Relaxed structures: Ge0.90625Sn0.09375/Ge on Ge0.90625Sn0.09375(001)

Each layer is strained to the substrate's lattice, and an alloy is one quasirandom cell.

Bulk Ge0.90625Sn0.09375, strained in its (001) plane (29 Ge and 3 Sn atoms), relaxed in r2SCAN+rVV10:
32
Lattice="8.1077 0 0 0 8.1077 0 0 0 11.4841" pbc="T T T"
Ge 0.019 4.071 0.741
Ge 4.022 0.065 0.839
Ge 4.038 3.989 0.819
Ge 0.036 8.097 0.762
Ge 6.096 0.015 2.178
Ge 6.096 4.037 2.177
Ge 2.013 4.055 2.2
Ge 2.013 8.106 2.201
Ge 2.01 2.01 3.588
Ge 6.096 2.026 3.61
Ge 2.026 6.095 3.568
Ge 6.08 6.079 3.588
Ge 0.016 2.01 4.997
Ge 4.036 2.01 5.001
Ge 0.032 6.093 4.979
Ge 4.02 6.092 4.98
Ge 0.099 4.048 6.337
Ge 0.017 0 6.414
Ge 3.949 4.064 6.361
Ge 4.038 8.089 6.438
Sn 6.093 4.12 7.796
Ge 6.099 8.051 7.798
Ge 2.01 0.012 7.875
Ge 2.007 4.036 7.864
Ge 1.946 6.078 9.247
Ge 2.022 2.025 9.341
Ge 6.178 6.174 9.322
Sn 6.074 1.947 9.42
Ge 0.026 6.101 10.777
Sn 4.044 6.095 10.779
Ge 0.1 2.017 10.868
Ge 3.944 2.014 10.879

A superlattice of the two layers (93 Ge and 3 Sn atoms), relaxed in r2SCAN:
96
Lattice="8.1077 0 0 0 8.1077 0 0 0 34.0064" pbc="T T T"
Ge 8.093 0.001 0.745
Ge 4.067 8.105 0.737
Ge 4.059 4.054 0.753
Ge 8.102 4.051 0.761
Ge 2.031 0.004 2.11
Ge 2.031 4.047 2.155
Ge 6.077 4.054 2.179
Ge 6.076 8.103 2.175
Ge 2.036 1.999 3.54
Ge 2.028 6.104 3.514
Ge 6.072 2.024 3.586
Ge 6.078 6.079 3.598
Ge 0.022 2.006 4.948
Ge 4.032 2.006 4.993
Ge 0.044 6.095 4.956
Ge 4.008 6.095 4.964
Ge 0.105 4.042 6.31
Ge 3.943 4.065 6.349
Ge 0.022 0.005 6.391
Ge 4.034 8.088 6.429
Sn 6.096 4.118 7.782
Ge 6.102 8.053 7.785
Ge 2.008 0.015 7.864
Ge 2.004 4.034 7.853
Ge 1.944 6.079 9.237
Ge 2.022 2.024 9.335
Ge 6.181 6.176 9.316
Sn 6.074 1.945 9.42
Ge 0.031 6.104 10.776
Sn 4.04 6.099 10.778
Ge 0.106 2.014 10.868
Ge 3.938 2.011 10.882
Ge 0.023 4.073 12.22
Ge 4.009 0.065 12.341
Ge 4.034 3.99 12.304
Ge 0.049 8.095 12.258
Ge 6.1 0.019 13.654
Ge 6.1 4.037 13.65
Ge 2.01 4.063 13.694
Ge 2.009 8.102 13.741
Ge 2.002 2.039 15.108
Ge 6.107 2.029 15.086
Ge 2.024 6.072 15.116
Ge 6.082 6.08 15.051
Ge 4.059 2.032 16.477
Ge 8.103 2.032 16.523
Ge 4.067 6.077 16.488
Ge 8.093 6.077 16.494
Ge 4.06 0.003 17.887
Ge 4.062 4.053 17.894
Ge 8.099 4.061 17.912
Ge 8.102 8.102 17.904
Ge 6.077 0 19.307
Ge 2.031 4.057 19.299
Ge 6.077 4.055 19.314
Ge 2.031 8.105 19.297
Ge 2.028 2.027 20.703
Ge 6.079 2.026 20.712
Ge 2.031 6.082 20.708
Ge 6.076 6.082 20.713
Ge 0.001 2.026 22.111
Ge 4.052 2.026 22.114
Ge 0.001 6.081 22.111
Ge 4.053 6.081 22.118
Ge 0.001 0 23.516
Ge 4.052 0.001 23.52
Ge 0.001 4.054 23.516
Ge 4.053 4.053 23.519
Ge 2.026 0 24.923
Ge 6.081 0 24.922
Ge 2.026 4.053 24.923
Ge 6.081 4.053 24.922
Ge 2.026 2.026 26.327
Ge 6.081 2.026 26.328
Ge 2.026 6.081 26.326
Ge 6.081 6.081 26.328
Ge 0.001 2.026 27.733
Ge 4.053 2.026 27.732
Ge 0.001 6.081 27.732
Ge 4.052 6.081 27.732
Ge 0.001 4.054 29.135
Ge 4.052 4.054 29.136
Ge 0.001 8.107 29.138
Ge 4.053 8.107 29.138
Ge 2.026 4.053 30.544
Ge 6.081 4.054 30.534
Ge 2.027 8.107 30.547
Ge 6.081 8.106 30.541
Ge 6.081 2.03 31.938
Ge 6.081 6.076 31.942
Ge 2.026 2.027 31.952
Ge 2.027 6.079 31.953
Ge 4.062 2.029 33.349
Ge 8.099 2.029 33.352
Ge 4.06 6.076 33.352
Ge 8.101 6.076 33.355
